Relaxed structures from a DFT study of these cases:
- an S vacancy with added 2 F near the interface of amorphous SiO2 on monolayer MoS2
- an S vacancy near the interface of amorphous SiO2 on monolayer MoS2

They can include metastable forms and reference structures, such as a clean host or a free molecule. Learned potentials proposed many of the starting structures, and made any amorphous part.

A periodic cell (FH8Mo16O86S32Si41, charge -1), relaxed in r2SCAN+rVV10:
184
Lattice="12.6898 0 0 0 10.9897 0 0 0 22.2049" pbc="T T T"
S 0.767 0.253 1.414
S 3.984 0.267 1.43
S 2.374 3.002 1.409
S 5.559 2.971 1.436
S 11.891 2.98 1.422
S 0.816 5.765 1.439
S 3.951 5.755 1.435
S 5.556 8.502 1.448
S 7.141 0.242 1.464
S 10.317 0.232 1.463
S 8.729 2.981 1.458
S 7.136 5.721 1.461
S 10.329 5.736 1.463
S 2.391 8.507 1.484
S 8.738 8.491 1.454
S 11.899 8.495 1.473
Mo 0.793 2.063 2.942
Mo 3.958 2.087 2.959
Mo 7.139 2.074 3.019
Mo 10.319 2.071 3.012
Mo 2.384 4.828 2.972
Mo 5.53 4.81 2.994
Mo 8.737 4.811 3.012
Mo 11.929 4.82 2.993
Mo 0.799 7.578 3.023
Mo 3.981 7.577 3.011
Mo 7.142 7.571 2.993
Mo 10.316 7.568 3.019
Mo 5.544 10.329 3.018
Mo 8.724 10.308 3.017
Mo 11.921 10.331 3.028
Mo 2.372 10.376 2.994
F 2.399 3.02 4.206
S 3.937 0.305 4.55
S 11.946 2.983 4.524
S 7.133 0.241 4.582
S 10.309 0.236 4.565
S 0.835 0.314 4.577
S 5.512 2.985 4.55
S 8.736 2.986 4.576
S 0.823 5.716 4.559
S 3.946 5.722 4.553
S 7.128 5.729 4.553
S 10.334 5.723 4.569
S 2.393 8.529 4.56
S 5.566 8.484 4.56
S 8.715 8.472 4.565
S 11.905 8.492 4.588
O 10.832 1.742 7.002
O 4.911 10.001 7.023
H 3.931 10.138 7.063
S 1.815 10.413 7.173
H 10.595 0.882 7.367
O 9.505 8.784 7.515
H 10.215 8.125 7.633
O 0.686 2.291 7.679
O 11.444 4.193 7.669
Si 11.799 2.628 7.981
O 11.368 6.819 8.024
H 12.221 7.227 8.203
O 7.213 9.756 8.216
Si 1.675 1.145 8.362
Si 5.652 10.085 8.455
O 3.161 1.79 8.636
Si 11.115 5.363 8.755
Si 8.495 8.941 8.773
O 5.491 0.579 9.094
O 9.549 5.337 9.183
O 8.023 7.49 9.332
O 5.251 3.2 9.384
Si 4.5 1.781 9.538
O 11.418 2.326 9.51
O 6.911 5.092 9.463
O 5.034 8.975 9.466
O 1.026 0.743 9.783
Si 8.207 5.98 9.838
O 12.104 5.25 10.005
O 9.183 9.744 9.972
Si 5.642 4.489 10.267
O 4.466 5.581 10.296
O 11.425 0.095 10.458
Si 12.464 1.514 10.538
O 1.901 5.398 10.504
O 0.738 3.026 10.687
Si 0.572 4.567 10.931
O 3.177 7.698 10.872
Si 4.267 8.878 10.875
Si 9.97 10.747 10.959
O 9.053 1.121 11.096
O 4.261 1.681 11.143
Si 3.189 6.106 11.119
O 3.438 10.231 11.153
O 8.219 5.888 11.46
O 5.867 4.209 11.861
Si 3.751 0.502 12.118
O 10.617 5.813 12.149
O 5.391 8.684 12.055
O 12.491 1.422 12.204
O 9.17 3.497 12.27
O 6.962 2.001 12.437
Si 8.587 1.983 12.37
O 9.921 10.028 12.448
O 0.288 4.965 12.514
Si 9.202 5.11 12.462
O 0.8 9.989 12.636
O 3.224 5.849 12.737
O 2.426 1.029 12.848
O 12.519 7.552 12.869
Si 0.88 0.584 13.007
Si 6.041 3.164 13.068
Si 11.926 6.061 13.056
O 7.398 10.069 13.229
O 4.878 10.971 13.184
Si 5.84 9.664 13.275
Si 0.733 8.686 13.562
Si 8.918 10.505 13.623
O 9.033 1.145 13.704
O 4.648 2.653 13.746
O 2.244 8.105 13.774
O 8.893 5.426 14.011
Si 2.808 6.62 14.092
O 6.85 3.795 14.344
O 0.544 0.772 14.578
O 11.413 5.965 14.606
O 5.642 8.883 14.678
O 1.624 5.909 14.977
O 4.149 6.712 15.011
O 0.126 9.162 15.01
O 9.349 9.863 15.035
Si 9.895 5.91 15.175
Si 4.05 2.715 15.254
O 2.814 3.723 15.29
O 9.23 7.298 15.677
Si 4.904 7.932 15.741
Si 0.301 10.626 15.683
O 3.534 1.279 15.793
Si 6.754 3.553 15.94
Si 1.812 4.714 16.052
Si 9.221 8.81 16.235
O 5.191 3.281 16.267
O 7.596 2.23 16.403
O 9.926 4.848 16.401
O 11.721 0.127 16.516
O 0.497 3.862 16.528
O 3.824 8.828 16.563
O 1.591 10.619 16.664
O 7.354 4.787 16.822
O 5.983 7.394 16.846
Si 2.659 0.777 17.057
O 7.863 9.167 17.077
O 10.501 8.863 17.21
O 2.444 5.326 17.432
O 9.584 0.995 17.64
Si 8.812 4.757 17.57
Si 8.311 1.949 17.838
O 1.888 2.002 17.77
Si 11.147 0.734 17.881
Si 0.586 2.969 17.903
Si 6.704 8.391 17.919
O 3.654 0.041 18.104
Si 3.906 9.429 18.064
O 11.955 2.101 18.239
O 8.882 3.371 18.401
O 5.469 9.27 18.545
H 6.523 0.823 18.633
O 9.128 5.966 18.571
O 12.68 8.407 18.612
Si 11.164 8.991 18.67
O 7.282 1.334 18.923
O 2.764 8.689 18.943
Si 2.063 5.159 19.006
O 11.273 10.579 19.041
O 0.9 4.011 19.111
O 7.45 7.772 19.212
Si 1.332 8.131 19.491
O 1.484 6.527 19.636
Si 8.894 7.149 19.638
O 10.156 8.178 19.664
O 3.417 4.723 19.782
H 3.437 4.819 20.737
O 1.001 8.836 20.909
O 8.798 6.592 21.15
H 8.025 6.067 21.381
H 1.688 8.834 21.585

A periodic cell (FH8Mo16O86S32Si41, charge -3), relaxed in r2SCAN+rVV10:
184
Lattice="12.6898 0 0 0 10.9897 0 0 0 22.2049" pbc="T T T"
S 5.72 2.572 1.339
S 8.871 2.568 1.42
S 4.017 5.279 1.439
S 7.247 5.299 1.437
S 5.659 8.018 1.425
S 4.079 10.739 1.352
S 0.882 10.825 1.384
S 7.271 10.794 1.423
S 2.447 2.554 1.461
S 12.064 2.558 1.479
S 0.919 5.334 1.471
S 10.437 5.318 1.451
S 2.478 8.069 1.475
S 8.843 8.057 1.47
S 11.997 8.096 1.508
S 10.459 10.809 1.467
Mo 4.132 1.624 2.803
Mo 0.949 1.532 3.032
Mo 7.26 1.656 2.951
Mo 10.424 1.657 3.002
Mo 2.449 4.386 3.039
Mo 5.651 4.361 2.958
Mo 8.84 4.39 2.992
Mo 12.02 4.442 3.012
Mo 4.084 7.109 2.998
Mo 7.239 7.127 2.996
Mo 10.406 7.133 3.029
Mo 0.898 7.163 3.034
Mo 5.667 9.861 2.954
Mo 8.84 9.89 3.004
Mo 2.448 9.951 2.983
Mo 12.08 9.952 3.055
S 5.58 2.529 4.484
S 8.819 2.561 4.549
S 12.037 2.569 4.526
F 2.064 2.845 4.462
S 7.222 5.282 4.534
S 2.515 8.089 4.548
S 5.654 8.055 4.543
S 7.228 10.817 4.52
S 4.069 10.9 4.481
S 0.897 5.346 4.586
S 4.081 5.258 4.564
S 10.411 5.304 4.574
S 8.811 8.057 4.562
S 11.996 8.076 4.596
S 10.417 10.825 4.572
S 0.982 10.809 4.682
S 1.082 10.549 6.745
H 11.421 6.646 6.863
H 11.848 0.7 6.973
H 3.692 9.909 7.03
O 11.154 1.34 7.272
O 4.455 9.458 7.425
H 10.104 8.336 7.592
O 10.87 3.995 7.7
O 10.942 6.681 7.704
O 9.561 9.137 7.665
O 0.602 2.89 7.948
Si 11.669 2.633 8.043
O 7.049 9.873 7.956
Si 5.517 10.134 8.402
Si 10.772 5.336 8.595
O 5.222 0.724 8.651
Si 8.314 9.148 8.659
O 3.083 2.274 8.889
Si 1.52 2.44 9.199
O 7.915 7.657 9.175
O 9.303 5.411 9.288
Si 4.533 1.891 9.496
O 5.515 3.167 9.512
O 6.572 5.468 9.536
O 11.39 2.393 9.67
O 11.952 5.266 9.723
O 0.912 1.031 9.802
Si 7.986 6.202 9.811
O 5.46 9.415 9.865
O 8.672 9.963 10.025
Si 5.512 4.551 10.329
O 4.008 5.13 10.336
Si 12.108 1.173 10.444
O 1.291 3.574 10.373
O 11.164 10.848 10.409
O 1.62 6.16 10.459
Si 0.533 4.971 10.66
O 3.73 7.657 10.761
Si 9.642 10.792 10.965
O 9.072 1.331 11.104
O 4.377 1.548 11.081
Si 3.102 6.229 11.081
Si 4.514 9.001 11.07
O 8.059 6.162 11.441
O 3.399 10.143 11.364
O 5.861 4.427 11.926
O 12.39 1.534 12.014
O 10.512 6.079 11.996
Si 3.703 0.544 12.134
O 9.111 3.748 12.199
O 0.131 5.069 12.257
O 6.964 2.193 12.435
Si 8.589 2.219 12.361
Si 9.104 5.374 12.366
O 5.465 8.832 12.386
O 0.722 10.138 12.527
O 9.648 10.155 12.476
O 2.335 1.208 12.674
O 3.047 6.001 12.702
O 12.502 7.683 12.76
Si 0.802 0.738 12.88
Si 11.852 6.208 12.884
Si 6.058 3.351 13.106
O 4.739 0.165 13.333
Si 0.664 8.841 13.481
Si 5.759 9.911 13.559
O 7.277 10.435 13.566
O 9.078 1.404 13.699
O 4.651 2.85 13.747
O 2.173 8.279 13.743
Si 8.846 10.771 13.752
O 8.843 5.682 13.925
Si 2.754 6.797 14.079
O 0.417 0.951 14.428
O 6.898 3.918 14.385
O 11.398 6.05 14.437
O 4.154 6.901 14.906
O 0.007 9.358 14.889
O 1.619 6.086 15.018
O 5.501 9.195 14.972
Si 9.899 6.109 15.067
O 9.391 10.146 15.124
Si 4.061 2.905 15.262
O 2.808 3.893 15.271
O 9.356 7.55 15.547
Si 0.259 10.813 15.577
O 3.581 1.452 15.766
Si 4.822 8.029 15.856
Si 6.769 3.715 15.993
Si 1.84 4.883 16.092
O 5.19 3.496 16.268
O 9.92 5.043 16.277
Si 9.257 8.998 16.257
O 1.641 10.749 16.402
O 11.774 0.338 16.515
O 7.581 2.397 16.498
O 0.526 4.035 16.561
O 3.653 8.71 16.74
O 7.38 4.969 16.823
O 5.965 7.469 16.873
Si 2.671 0.868 16.972
O 7.852 9.237 17.047
O 10.525 9.053 17.237
Si 8.871 4.987 17.514
O 2.526 5.448 17.451
O 9.617 1.186 17.639
O 1.854 2.059 17.684
Si 11.179 0.917 17.895
Si 8.381 2.178 17.903
Si 0.632 3.102 17.918
Si 6.693 8.493 17.941
O 3.606 0.093 18.02
O 11.967 2.29 18.247
Si 3.846 9.487 18.161
O 9.013 3.616 18.349
O 9.207 6.26 18.407
O 5.434 9.348 18.537
O 12.685 8.583 18.656
Si 11.175 9.169 18.72
O 7.332 1.592 18.97
Si 2.143 5.293 19.046
O 11.301 10.768 19.042
O 1.033 4.091 19.126
O 2.72 8.876 19.131
O 7.464 7.917 19.227
O 1.452 6.637 19.579
Si 8.918 7.288 19.631
Si 1.288 8.242 19.612
O 10.123 8.396 19.681
O 3.509 4.944 19.815
H 7.499 1.609 19.916
H 3.553 4.956 20.78
O 8.835 6.436 20.966
O 0.87 8.832 21.03
H 8.86 6.872 21.836
H 1.418 8.696 21.822

A periodic cell (FH8Mo16O86S32Si41, charge -1), relaxed in r2SCAN+rVV10:
184
Lattice="12.6898 0 0 0 10.9897 0 0 0 22.2049" pbc="T T T"
S 5.564 2.729 1.549
S 8.747 2.726 1.543
S 11.921 2.731 1.544
S 7.149 10.963 1.546
S 10.331 10.961 1.548
S 2.406 2.735 1.555
S 0.822 5.477 1.564
S 3.982 5.458 1.559
S 7.155 5.465 1.557
S 10.336 5.473 1.557
S 2.402 8.216 1.586
S 5.573 8.214 1.556
S 8.746 8.224 1.558
S 11.911 8.213 1.569
S 0.815 10.964 1.557
S 3.979 10.97 1.558
Mo 0.822 1.814 3.099
Mo 3.987 1.82 3.116
Mo 7.152 1.812 3.092
Mo 10.332 1.808 3.099
Mo 5.563 4.546 3.121
Mo 8.747 4.55 3.107
Mo 2.408 4.551 3.13
Mo 11.92 4.56 3.107
Mo 0.81 7.3 3.127
Mo 3.99 7.283 3.108
Mo 7.165 7.299 3.107
Mo 10.325 7.303 3.116
Mo 8.737 10.05 3.105
Mo 2.4 10.058 3.122
Mo 5.567 10.054 3.109
Mo 11.916 10.051 3.113
S 11.925 2.732 4.643
S 10.318 10.964 4.646
S 2.411 2.726 4.687
S 5.564 2.727 4.685
S 8.741 2.717 4.661
S 3.991 5.449 4.696
S 0.81 5.466 4.684
S 7.159 5.463 4.667
S 10.326 5.465 4.661
S 2.408 8.213 4.675
S 5.576 8.205 4.652
S 8.736 8.22 4.669
S 11.911 8.22 4.679
S 0.813 10.98 4.673
S 3.986 10.983 4.668
S 7.149 10.978 4.662
F 4.026 3.629 6.445
H 4.907 8.764 6.798
H 11.645 6.644 7.036
O 11.02 1.376 7.167
O 4.611 9.449 7.409
H 10.822 0.498 7.509
O 10.958 3.969 7.668
O 10.991 6.649 7.746
H 10.248 8.361 7.695
O 9.736 9.184 7.784
O 0.594 2.703 7.899
Si 11.655 2.561 8.047
O 7.207 9.86 7.993
Si 5.663 10.087 8.444
O 5.283 0.652 8.637
Si 10.819 5.277 8.614
Si 8.43 9.096 8.731
O 3.081 2.115 8.869
O 8.034 7.571 9.097
Si 1.536 2.341 9.178
O 9.334 5.309 9.25
Si 4.566 1.838 9.443
O 5.529 3.123 9.421
O 6.608 5.432 9.467
O 11.376 2.277 9.646
O 11.987 5.184 9.732
O 0.904 0.934 9.775
Si 8.03 6.123 9.778
O 5.572 9.359 9.891
O 8.723 9.83 10.144
Si 5.528 4.505 10.232
O 4.035 5.107 10.237
O 1.299 3.495 10.322
O 1.649 6.095 10.432
O 11.188 10.768 10.422
Si 12.128 1.097 10.465
Si 0.578 4.902 10.665
O 3.747 7.634 10.664
O 4.439 1.52 11.042
Si 3.149 6.197 11.012
Si 9.689 10.71 11.05
O 9.109 1.244 11.135
Si 4.551 8.95 11.05
O 3.455 10.118 11.294
O 8.103 6.09 11.402
O 5.867 4.371 11.829
O 12.425 1.492 12.013
O 10.553 6.001 11.982
Si 3.754 0.511 12.087
O 9.142 3.678 12.182
O 0.178 5.007 12.258
Si 9.139 5.304 12.349
O 6.978 2.146 12.403
Si 8.6 2.16 12.368
O 5.445 8.744 12.398
O 0.743 10.094 12.493
O 2.374 1.162 12.618
O 3.136 5.979 12.635
O 9.728 10.108 12.564
O 12.53 7.625 12.733
Si 0.852 0.687 12.865
Si 11.886 6.148 12.88
Si 6.051 3.315 13.025
O 4.768 0.108 13.299
Si 0.697 8.789 13.44
Si 5.77 9.845 13.547
O 7.296 10.349 13.528
O 9.059 1.358 13.725
O 4.652 2.797 13.67
O 2.216 8.243 13.674
Si 8.847 10.725 13.791
O 8.87 5.615 13.904
Si 2.786 6.757 14.008
O 6.864 3.934 14.299
O 0.489 0.891 14.42
O 11.413 6.012 14.431
O 1.607 6.028 14.881
O 4.143 6.862 14.904
O 0.062 9.294 14.862
O 5.516 9.151 14.977
Si 9.909 6.063 15.051
Si 4.059 2.857 15.181
O 2.808 3.846 15.186
O 9.345 10.116 15.185
O 9.331 7.5 15.516
Si 0.288 10.746 15.557
O 3.566 1.408 15.697
Si 4.81 7.99 15.849
Si 6.761 3.697 15.899
Si 1.808 4.834 15.964
O 5.188 3.438 16.202
O 9.922 5.021 16.286
Si 9.249 8.924 16.267
O 7.601 2.379 16.364
O 0.507 3.965 16.441
O 1.638 10.71 16.44
O 11.764 0.243 16.462
O 3.652 8.691 16.739
O 7.361 4.938 16.761
Si 2.68 0.853 16.93
O 5.928 7.418 16.895
O 7.867 9.149 17.111
O 10.538 8.944 17.224
O 2.462 5.44 17.323
O 9.606 1.145 17.545
Si 8.835 4.939 17.485
O 1.888 2.064 17.647
Si 11.161 0.856 17.823
Si 8.358 2.124 17.79
Si 0.613 3.066 17.816
O 3.654 0.11 17.979
Si 6.671 8.422 17.959
Si 3.852 9.496 18.136
O 11.974 2.221 18.163
O 8.941 3.553 18.31
O 9.143 6.186 18.436
O 5.445 9.353 18.531
H 6.791 0.8 18.743
O 12.674 8.551 18.707
Si 11.153 9.112 18.709
O 7.341 1.569 18.913
Si 2.118 5.265 18.918
O 0.982 4.09 19.015
O 11.249 10.721 18.997
O 2.716 8.938 19.134
O 7.396 7.83 19.275
O 1.549 6.631 19.521
H 3.863 4.05 19.648
Si 8.879 7.241 19.64
Si 1.315 8.225 19.597
O 10.098 8.328 19.672
O 3.449 4.908 19.76
O 8.873 6.544 21.081
O 0.923 8.74 21.065
H 8.08 6.152 21.46
H 1.541 8.617 21.801

A periodic cell (FH8Mo16O86S32Si41, charge -1), relaxed in r2SCAN+rVV10:
184
Lattice="12.6898 0 0 0 10.9897 0 0 0 22.2049" pbc="T T T"
S 0.834 0.042 1.572
S 4 0.045 1.573
S 7.172 0.045 1.567
S 10.35 0.038 1.561
S 2.418 2.797 1.566
S 5.592 2.792 1.566
S 8.767 2.787 1.562
S 11.94 2.792 1.56
S 0.836 5.549 1.567
S 4.002 5.541 1.571
S 7.178 5.533 1.564
S 10.357 5.54 1.564
S 2.422 8.288 1.603
S 5.588 8.29 1.567
S 8.768 8.295 1.563
S 11.931 8.28 1.573
Mo 0.835 1.877 3.12
Mo 4.005 1.88 3.122
Mo 7.181 1.878 3.122
Mo 10.353 1.873 3.117
Mo 2.416 4.627 3.127
Mo 5.59 4.622 3.122
Mo 8.773 4.619 3.116
Mo 11.94 4.629 3.116
Mo 0.825 7.369 3.14
Mo 4.011 7.367 3.132
Mo 7.184 7.372 3.111
Mo 10.347 7.37 3.123
Mo 2.419 10.126 3.139
Mo 5.589 10.123 3.128
Mo 8.76 10.115 3.12
Mo 11.934 10.112 3.122
S 0.823 0.049 4.689
S 7.178 0.048 4.682
S 10.342 0.034 4.665
S 4.006 0.058 4.685
S 2.417 2.793 4.682
S 5.594 2.793 4.681
S 8.773 2.79 4.679
S 11.94 2.802 4.658
S 0.827 5.536 4.69
S 4.006 5.535 4.686
S 7.185 5.539 4.672
S 10.35 5.538 4.678
S 2.417 8.286 4.695
S 5.607 8.281 4.671
S 8.758 8.282 4.676
S 11.924 8.287 4.689
O 10.991 1.488 7.179
H 4.609 8.521 7.203
F 0.668 7.355 7.255
O 4.566 9.451 7.435
H 10.976 0.574 7.479
H 12.415 7.132 7.487
O 10.97 4.058 7.673
H 10.247 8.102 7.72
O 9.692 8.958 7.698
O 11.042 6.773 7.803
O 0.607 2.746 7.901
O 7.194 9.806 7.964
Si 11.653 2.666 8.069
Si 5.67 10.065 8.443
O 5.276 0.641 8.576
Si 10.841 5.428 8.585
Si 8.437 9.017 8.681
O 3.097 2.152 8.812
Si 1.545 2.372 9.178
O 7.933 7.554 9.169
O 9.34 5.304 9.264
Si 4.557 1.794 9.434
O 5.522 3.08 9.416
O 6.616 5.367 9.479
O 11.411 2.318 9.662
O 11.988 5.186 9.746
O 0.937 0.961 9.773
Si 8.036 6.086 9.796
O 5.587 9.393 9.913
O 8.772 9.825 10.05
O 4.037 5.049 10.234
O 1.337 3.52 10.322
Si 5.537 4.458 10.25
O 1.671 6.108 10.442
O 11.218 10.789 10.389
Si 12.151 1.119 10.455
O 3.831 7.575 10.616
Si 0.58 4.925 10.652
O 4.408 1.444 11.012
Si 3.172 6.169 10.999
Si 9.711 10.691 10.989
O 9.106 1.215 11.106
Si 4.575 8.909 11.052
O 3.444 10.039 11.323
O 8.086 6.034 11.429
O 5.858 4.312 11.844
O 12.447 1.484 12.014
O 10.549 5.97 12.002
Si 3.75 0.445 12.088
O 9.151 3.634 12.191
O 0.201 5.005 12.258
O 6.99 2.098 12.414
Si 8.615 2.116 12.355
Si 9.142 5.26 12.357
O 5.464 8.695 12.399
O 0.731 10.071 12.498
O 9.741 10.066 12.499
O 2.387 1.114 12.632
O 3.176 5.973 12.626
O 12.51 7.608 12.754
Si 0.855 0.662 12.867
Si 11.889 6.119 12.885
Si 6.064 3.263 13.041
O 4.797 0.071 13.279
Si 0.692 8.764 13.444
Si 5.796 9.806 13.535
O 7.323 10.298 13.511
O 9.088 1.302 13.7
O 4.664 2.745 13.685
O 2.213 8.219 13.668
Si 8.881 10.668 13.745
O 8.881 5.554 13.922
Si 2.797 6.737 13.996
O 6.87 3.892 14.313
O 0.501 0.871 14.425
O 11.428 5.961 14.443
O 1.621 5.995 14.863
O 4.146 6.846 14.906
O 0.074 9.273 14.874
O 5.533 9.13 14.973
Si 9.924 6.005 15.06
O 9.391 10.049 15.134
Si 4.068 2.817 15.193
O 2.827 3.817 15.198
O 9.347 7.441 15.535
Si 0.29 10.728 15.56
O 3.565 1.372 15.709
Si 4.821 7.973 15.842
Si 6.77 3.657 15.911
Si 1.815 4.809 15.953
O 5.198 3.392 16.218
Si 9.277 8.885 16.243
O 9.935 4.971 16.306
O 11.755 0.231 16.449
O 7.613 2.339 16.375
O 0.515 3.937 16.432
O 1.625 10.695 16.469
O 3.668 8.683 16.733
O 7.369 4.898 16.777
Si 2.677 0.832 16.947
O 5.941 7.401 16.889
O 7.891 9.131 17.08
O 10.56 8.919 17.21
O 2.453 5.431 17.315
Si 8.844 4.895 17.5
O 9.607 1.102 17.573
O 1.898 2.052 17.662
Si 11.169 0.829 17.821
Si 8.359 2.083 17.804
Si 0.615 3.048 17.812
Si 6.695 8.413 17.934
O 3.653 0.09 17.997
Si 3.873 9.478 18.133
O 11.978 2.199 18.161
O 8.94 3.511 18.331
O 9.152 6.136 18.46
O 5.473 9.348 18.513
H 6.769 0.771 18.73
O 0.012 8.512 18.698
Si 11.182 9.082 18.692
O 7.331 1.527 18.919
Si 2.122 5.242 18.909
O 0.971 4.082 19.007
O 11.285 10.688 18.989
O 2.75 8.899 19.136
O 7.423 7.824 19.252
H 3.924 4.049 19.503
O 1.574 6.602 19.549
Si 8.897 7.226 19.632
Si 1.341 8.198 19.593
O 3.459 4.856 19.732
O 10.128 8.299 19.659
O 8.87 6.572 21.097
O 0.946 8.733 21.057
H 8.078 6.146 21.437
H 1.58 8.643 21.781

A periodic cell (FH8Mo16O86S32Si41, charge -1), relaxed in r2SCAN+rVV10:
184
Lattice="12.6898 0 0 0 10.9897 0 0 0 22.2049" pbc="T T T"
S 1.806 0.024 1.525
S 4.969 0.025 1.527
S 8.139 0.027 1.52
S 11.319 0.022 1.51
S 0.221 2.775 1.509
S 3.388 2.777 1.522
S 6.558 2.775 1.524
S 9.732 2.77 1.512
S 1.81 5.528 1.52
S 4.972 5.524 1.531
S 8.139 5.515 1.527
S 11.323 5.52 1.514
S 0.213 8.263 1.535
S 3.402 8.266 1.546
S 6.555 8.269 1.529
S 9.733 8.276 1.52
Mo 1.803 1.858 3.074
Mo 4.973 1.86 3.078
Mo 8.149 1.859 3.076
Mo 11.321 1.856 3.065
Mo 0.218 4.61 3.066
Mo 3.387 4.606 3.083
Mo 6.557 4.602 3.084
Mo 9.74 4.6 3.069
Mo 4.975 7.349 3.095
Mo 11.313 7.348 3.075
Mo 1.806 7.352 3.089
Mo 8.154 7.353 3.072
Mo 0.214 10.102 3.076
Mo 3.387 10.102 3.091
Mo 6.558 10.106 3.083
Mo 9.73 10.099 3.071
S 1.79 0.031 4.644
S 4.972 0.038 4.639
S 8.15 0.03 4.636
S 11.31 0.023 4.613
S 0.215 2.783 4.61
S 3.384 2.771 4.638
S 6.563 2.77 4.638
S 9.744 2.77 4.631
S 1.795 5.518 4.641
S 4.973 5.513 4.647
S 8.156 5.518 4.631
S 11.319 5.517 4.628
S 0.207 8.27 4.638
S 6.576 8.265 4.63
S 9.733 8.268 4.633
S 3.385 8.27 4.653
H 5.72 8.642 6.924
O 11.855 1.498 7.095
H 12.112 0.523 7.214
O 5.445 9.429 7.404
F 12.444 10.122 7.382
H 11.474 9.536 7.591
O 11.781 4.031 7.689
O 11.907 6.648 7.71
H 11.357 7.477 7.746
O 10.523 8.862 7.76
O 1.442 2.762 7.91
Si 12.482 2.621 8.027
O 8.03 9.833 7.997
Si 6.498 10.071 8.45
O 6.07 0.637 8.601
Si 11.648 5.362 8.61
Si 9.271 9.028 8.708
O 3.915 2.17 8.84
Si 2.357 2.37 9.192
O 8.711 7.57 9.177
O 10.152 5.345 9.273
O 6.341 3.078 9.447
Si 5.368 1.796 9.463
O 7.429 5.363 9.494
O 12.226 2.281 9.627
O 1.763 0.953 9.78
O 0.109 5.199 9.76
Si 8.832 6.11 9.81
O 6.376 9.395 9.916
O 9.591 9.808 10.099
O 2.138 3.515 10.345
Si 6.35 4.459 10.273
O 4.851 5.055 10.256
Si 0.274 1.095 10.439
O 2.48 6.101 10.445
O 12.038 10.763 10.441
O 4.625 7.583 10.645
Si 1.391 4.918 10.672
O 5.219 1.45 11.042
Si 3.979 6.17 11.02
Si 10.53 10.686 11.026
O 9.922 1.212 11.13
Si 5.376 8.919 11.063
O 4.246 10.048 11.342
O 8.894 6.051 11.44
O 6.672 4.326 11.868
O 0.568 1.495 11.998
O 11.355 5.975 12.009
Si 4.55 0.452 12.111
O 9.951 3.643 12.193
O 1.006 5.016 12.273
O 7.794 2.105 12.422
Si 9.421 2.121 12.367
Si 9.946 5.268 12.366
O 6.272 8.708 12.408
O 1.541 10.082 12.508
O 10.548 10.074 12.544
O 3.966 5.971 12.645
O 3.19 1.125 12.654
O 0.627 7.62 12.758
Si 1.652 0.678 12.867
Si 0.003 6.134 12.895
Si 6.873 3.268 13.058
O 5.591 0.074 13.308
Si 1.496 8.778 13.452
O 8.121 10.318 13.529
Si 6.599 9.813 13.551
O 9.886 1.32 13.724
O 5.47 2.762 13.704
O 3.015 8.225 13.682
Si 9.677 10.687 13.774
O 9.685 5.562 13.93
Si 3.594 6.744 14.014
O 7.686 3.885 14.332
O 1.283 0.887 14.424
O 12.23 5.985 14.452
O 2.418 6.008 14.887
O 4.946 6.849 14.92
O 0.876 9.286 14.882
O 6.347 9.124 14.985
Si 10.725 6.023 15.066
Si 4.875 2.835 15.212
O 3.64 3.843 15.23
O 10.171 10.073 15.172
O 10.138 7.457 15.536
Si 1.084 10.746 15.562
O 4.365 1.391 15.723
Si 7.58 3.66 15.93
Si 5.624 7.976 15.856
Si 2.617 4.827 15.981
O 6.008 3.4 16.238
O 10.744 4.989 16.312
Si 10.065 8.892 16.261
O 8.421 2.346 16.407
O 12.548 0.239 16.457
O 1.321 3.946 16.454
O 2.419 10.719 16.473
O 4.469 8.694 16.739
O 8.178 4.907 16.788
O 6.734 7.401 16.912
Si 3.478 0.846 16.958
O 8.686 9.126 17.112
O 11.355 8.917 17.221
O 3.24 5.457 17.348
Si 9.655 4.913 17.506
O 10.412 1.112 17.609
O 2.708 2.066 17.685
Si 11.976 0.834 17.836
Si 9.171 2.103 17.836
Si 1.421 3.056 17.833
O 4.454 0.098 18.003
Si 7.486 8.41 17.961
Si 4.667 9.485 18.142
O 0.097 2.201 18.178
O 9.761 3.534 18.345
O 9.958 6.166 18.453
O 6.261 9.344 18.537
O 0.796 8.489 18.731
Si 11.977 9.083 18.699
H 7.581 0.808 18.784
Si 2.911 5.256 18.941
O 8.147 1.564 18.963
O 1.766 4.089 19.032
O 12.099 10.687 18.998
O 3.528 8.913 19.131
O 8.214 7.822 19.282
H 4.72 4.069 19.524
O 2.354 6.608 19.594
Si 9.696 7.233 19.642
Si 2.144 8.208 19.62
O 10.921 8.316 19.679
O 4.251 4.872 19.759
O 9.697 6.554 21.094
O 1.918 8.796 21.101
H 8.915 6.117 21.448
H 1.177 8.493 21.642
